Relaxed point defects in Ni5Si2 (Cccm)

Each is one defect in a periodic cell, named by the atoms that it adds and removes. Nearby atoms may have rearranged, and its site needn't be the most stable one. Unless it was free, the lattice is the bulk crystal's, which may come from another functional.

One interstitial B atom (BNi60Si24), relaxed in PBEsol with the lattice free:
85
Lattice="0 0 9.7059 -0.0111 -11.0556 0 8.4878 -5.5194 -4.8529" pbc="T T T"
Ni 8.426 -14.006 -3.665
Ni 8.475 -5.525 -3.708
Si 7.164 -9.742 -2.459
Si 6.974 -6.799 -2.489
Ni 4.751 -6.548 -2.467
Ni 6.582 -4.474 -2.456
Ni 7.538 -12.066 -2.41
Si 4.354 -4.232 -2.432
Ni 5.632 -8.509 -1.267
Ni 2.872 -8.06 -1.267
Ni 8.479 -5.518 -1.267
Ni 8.467 -14.027 -1.243
Ni 5.64 -13.582 -1.211
Ni 5.636 -11.042 -1.218
Ni 8.465 -8.024 -1.24
Ni 2.868 -5.527 -1.218
Ni 2.865 -2.986 -1.211
Ni 1.951 -10.081 -0.09
Ni 7.604 -10.027 -0.088
Ni 0.9 -6.541 -0.089
Ni 6.554 -6.487 -0.09
Si 6.974 -15.264 -0.03
Si 7.172 -12.323 -0.008
Ni 3.753 -12.078 0.047
Si 4.173 -9.732 -0.003
Si 4.332 -6.837 -0.003
Ni 4.752 -4.491 0.047
Si 1.332 -4.245 -0.008
Si 1.53 -1.304 -0.03
Ni 5.933 -8.488 1.115
Ni 2.572 -8.08 1.115
Ni 5.683 -13.555 1.207
Ni 5.686 -11.01 1.211
Ni 2.819 -5.559 1.211
Ni 2.822 -3.013 1.207
Ni 0 -2.53 1.181
B 4.252 -8.284 2.108
Si 4.148 -12.379 2.419
Ni 1.889 -12.106 2.384
Ni 7.583 -12.109 2.431
Ni 3.611 -10.121 2.405
Si 1.413 -9.783 2.364
Si 7.24 -9.81 2.43
Si 1.264 -6.758 2.43
Si 7.092 -6.786 2.364
Ni 4.893 -6.447 2.405
Ni 0.921 -4.46 2.431
Ni 6.615 -4.463 2.384
Si 4.357 -4.189 2.419
Ni 5.641 -8.553 3.55
Ni 2.863 -8.015 3.55
Ni 5.672 -13.587 3.634
Ni 5.647 -11.063 3.622
Ni 2.857 -5.506 3.622
Ni 2.832 -2.982 3.634
Ni 1.917 -10.007 4.736
Ni 6.587 -6.562 4.736
Si 6.976 -15.292 4.802
Si 7.166 -12.32 4.836
Ni 7.573 -10.001 4.822
Si 4.146 -9.78 4.844
Si 4.359 -6.788 4.844
Ni 0.932 -6.567 4.822
Si 1.338 -4.248 4.836
Si 1.529 -1.276 4.802
Ni 3.749 -12.095 4.86
Ni 4.756 -4.473 4.86
Ni 0.03 -11.043 5.998
Ni 0.016 -8.519 6.034
Ni 5.668 -8.502 5.996
Ni 2.837 -8.066 5.996
Ni 0.078 -2.562 6.041
Ni 5.674 -13.566 6.059
Ni 5.669 -11.04 6.052
Ni 2.835 -5.529 6.052
Ni 2.83 -3.002 6.059
Ni 1.922 -12.095 7.25
Ni 3.754 -10.021 7.239
Si 1.531 -9.77 7.216
Si 1.341 -6.826 7.246
Si 4.151 -12.337 7.274
Ni 0.967 -4.503 7.296
Ni 0.025 -11.05 8.439
Ni 0.039 -8.544 8.466
Ni 0.037 -2.541 8.462
